Relaxed structures: LuCuO2

Films of LuCuO2 with (11-20) faces were cut to different thicknesses. Each has the bulk's composition, and bare surfaces. Indices refer to the conventional cell of the ordered crystal (R-3m). The in-plane lattice was held at the bulk's, and all atoms relaxed.

LuCuO2 (R-3m), relaxed in HSE06:
{"group": "R-3m", "cell": {"a": 3.445, "c": 17.132}, "sites": [["Cu", "3b", 0, 0, 0.5], ["Lu", "3a", 0, 0, 0], ["O", "6c", 0, 0, 0.3935]]}

LuCuO2 (R-3m), relaxed in r2SCAN+rVV10:
{"group": "R-3m", "cell": {"a": 3.412, "c": 17.051}, "sites": [["Cu", "3b", 0, 0, 0.5], ["Lu", "3a", 0, 0, 0], ["O", "6c", 0, 0, 0.3938]]}

The (11-20) surface of LuCuO2 (R-3m), 3.4 Å film, relaxed in HSE06:
8
Lattice="6.0458 0.0008 0 -1.9643 5.6352 0 0 0 14.7081" pbc="T T F"
Cu 3.023 0 6.38
O 4.613 0.868 6.417
O -0.531 4.768 6.417
Lu -0.982 2.818 7.067
Lu 0 0 7.641
O 0.451 1.95 8.291
Cu 2.041 2.818 8.328
O 3.631 3.686 8.291

The (11-20) surface of LuCuO2 (R-3m), 3.4 Å film, relaxed in PBEsol:
8
Lattice="5.992 0 0 -1.9476 5.5873 0 0 0 14.7081" pbc="T T F"
O 4.583 0.836 6.414
O -0.539 4.751 6.414
Cu 2.996 0 6.474
Lu -0.974 2.794 7.04
Lu 0 0 7.668
Cu 2.022 2.794 8.234
O 0.435 1.958 8.294
O 3.609 3.63 8.294

The (11-20) surface of LuCuO2 (R-3m), 3.4 Å film, relaxed in r2SCAN:
8
Lattice="6.0255 0.0053 0 -1.9536 5.6044 0 0 0 14.7081" pbc="T T F"
O 4.608 0.839 6.423
O -0.536 4.771 6.423
Cu 3.013 0.003 6.46
Lu -0.977 2.802 7.029
Lu 0 0 7.679
Cu 2.036 2.805 8.248
O 0.441 1.969 8.285
O 3.631 3.641 8.285

The (11-20) surface of LuCuO2 (R-3m), 3.4 Å film, relaxed in r2SCAN+rVV10:
8
Lattice="6.0153 0.0109 0 -1.945 5.5798 0 0 0 14.7081" pbc="T T F"
O 4.608 0.824 6.427
O -0.537 4.766 6.427
Cu 3.008 0.005 6.476
Lu -0.973 2.79 7.007
Lu 0 0 7.701
Cu 2.035 2.795 8.232
O 0.435 1.976 8.281
O 3.635 3.614 8.281

The (11-20) surface of LuCuO2 (R-3m), 5.1 Å film, relaxed in HSE06:
12
Lattice="6.0458 0.0008 0 -1.9643 5.6352 0 0 0 16.4162" pbc="T T F"
Cu 3.023 0 6.582
O 4.673 0.751 6.587
Lu -0.982 2.818 6.62
O -0.592 4.885 6.587
Lu 0 0 8.208
O 0.318 2.261 8.208
Cu 2.041 2.818 8.208
O 3.764 3.375 8.208
Cu 3.023 0 9.835
O 4.673 0.751 9.829
Lu -0.982 2.818 9.797
O -0.592 4.885 9.829

The (11-20) surface of LuCuO2 (R-3m), 5.1 Å film, relaxed in PBEsol:
12
Lattice="5.992 0 0 -1.9476 5.5873 0 0 0 16.4162" pbc="T T F"
O 4.636 0.733 6.603
Lu -0.974 2.794 6.624
O -0.591 4.855 6.603
Cu 2.996 0 6.715
Lu 0 0 8.208
O 0.312 2.249 8.208
Cu 2.022 2.794 8.208
O 3.732 3.338 8.208
Cu 2.996 0 9.701
O 4.636 0.733 9.814
Lu -0.974 2.794 9.792
O -0.591 4.855 9.814

The (11-20) surface of LuCuO2 (R-3m), 5.1 Å film, relaxed in r2SCAN:
12
Lattice="6.0255 0.0053 0 -1.9536 5.6044 0 0 0 16.4162" pbc="T T F"
O 4.658 0.742 6.601
Lu -0.977 2.802 6.619
O -0.586 4.868 6.601
Cu 3.013 0.003 6.672
Lu 0 0 8.208
O 0.318 2.256 8.208
Cu 2.036 2.805 8.208
O 3.754 3.354 8.208
Cu 3.013 0.003 9.745
O 4.658 0.742 9.815
Lu -0.977 2.802 9.798
O -0.586 4.868 9.815

The (11-20) surface of LuCuO2 (R-3m), 5.1 Å film, relaxed in r2SCAN+rVV10:
12
Lattice="6.0153 0.0109 0 -1.945 5.5798 0 0 0 16.4162" pbc="T T F"
O 4.652 0.738 6.604
Lu -0.973 2.79 6.618
O -0.582 4.853 6.604
Cu 3.008 0.005 6.689
Lu 0 0 8.208
O 0.319 2.249 8.208
Cu 2.035 2.795 8.208
O 3.752 3.342 8.208
Cu 3.008 0.005 9.727
O 4.652 0.738 9.812
Lu -0.973 2.79 9.798
O -0.582 4.853 9.812

The (11-20) surface of LuCuO2 (R-3m), 6.8 Å film, relaxed in HSE06:
16
Lattice="6.0458 0.0008 0 -1.9643 5.6352 0 0 0 18.1243" pbc="T T F"
Cu 3.023 0 6.528
O 4.665 0.755 6.534
O -0.584 4.881 6.534
Lu -0.982 2.818 6.738
Lu 0 0 8.005
O 0.325 2.216 8.248
O 3.757 3.42 8.248
Cu 2.041 2.818 8.278
Cu 3.023 0 9.846
O 4.739 0.602 9.876
O -0.657 5.034 9.876
Lu -0.982 2.818 10.119
Lu 0 0 11.386
O 0.399 2.063 11.59
Cu 2.041 2.818 11.597
O 3.683 3.573 11.59

The (11-20) surface of LuCuO2 (R-3m), 6.8 Å film, relaxed in PBEsol:
16
Lattice="5.992 0 0 -1.9476 5.5873 0 0 0 18.1243" pbc="T T F"
O 4.624 0.739 6.554
O -0.58 4.848 6.554
Cu 2.996 0 6.671
Lu -0.974 2.794 6.755
Lu 0 0 8.02
O 0.319 2.202 8.263
O 3.725 3.386 8.263
Cu 2.022 2.794 8.358
Cu 2.996 0 9.766
O 4.699 0.592 9.862
O -0.655 4.995 9.862
Lu -0.974 2.794 10.104
Lu 0 0 11.369
Cu 2.022 2.794 11.454
O 0.394 2.055 11.571
O 3.651 3.533 11.571

The (11-20) surface of LuCuO2 (R-3m), 6.8 Å film, relaxed in r2SCAN:
16
Lattice="6.0255 0.0053 0 -1.9536 5.6044 0 0 0 18.1243" pbc="T T F"
Cu 3.013 0.003 6.629
O 4.648 0.746 6.553
O -0.576 4.863 6.553
Lu -0.977 2.802 6.741
Lu 0 0 8.02
O 0.324 2.211 8.255
Cu 2.036 2.805 8.321
O 3.747 3.399 8.255
Cu 3.013 0.003 9.803
O 4.724 0.597 9.869
O -0.652 5.013 9.869
Lu -0.977 2.802 10.105
Lu 0 0 11.383
Cu 2.036 2.805 11.496
O 0.401 2.061 11.572
O 3.671 3.549 11.572

The (11-20) surface of LuCuO2 (R-3m), 6.8 Å film, relaxed in r2SCAN+rVV10:
16
Lattice="6.0153 0.0109 0 -1.945 5.5798 0 0 0 18.1243" pbc="T T F"
O 4.641 0.743 6.56
O -0.571 4.848 6.56
Cu 3.008 0.005 6.654
Lu -0.973 2.79 6.74
Lu 0 0 8.03
O 0.325 2.205 8.257
Cu 2.035 2.795 8.334
O 3.745 3.386 8.257
Cu 3.008 0.005 9.79
O 4.718 0.596 9.867
O -0.647 4.995 9.867
Lu -0.973 2.79 10.094
Lu 0 0 11.384
Cu 2.035 2.795 11.47
O 0.401 2.058 11.564
O 3.669 3.533 11.564
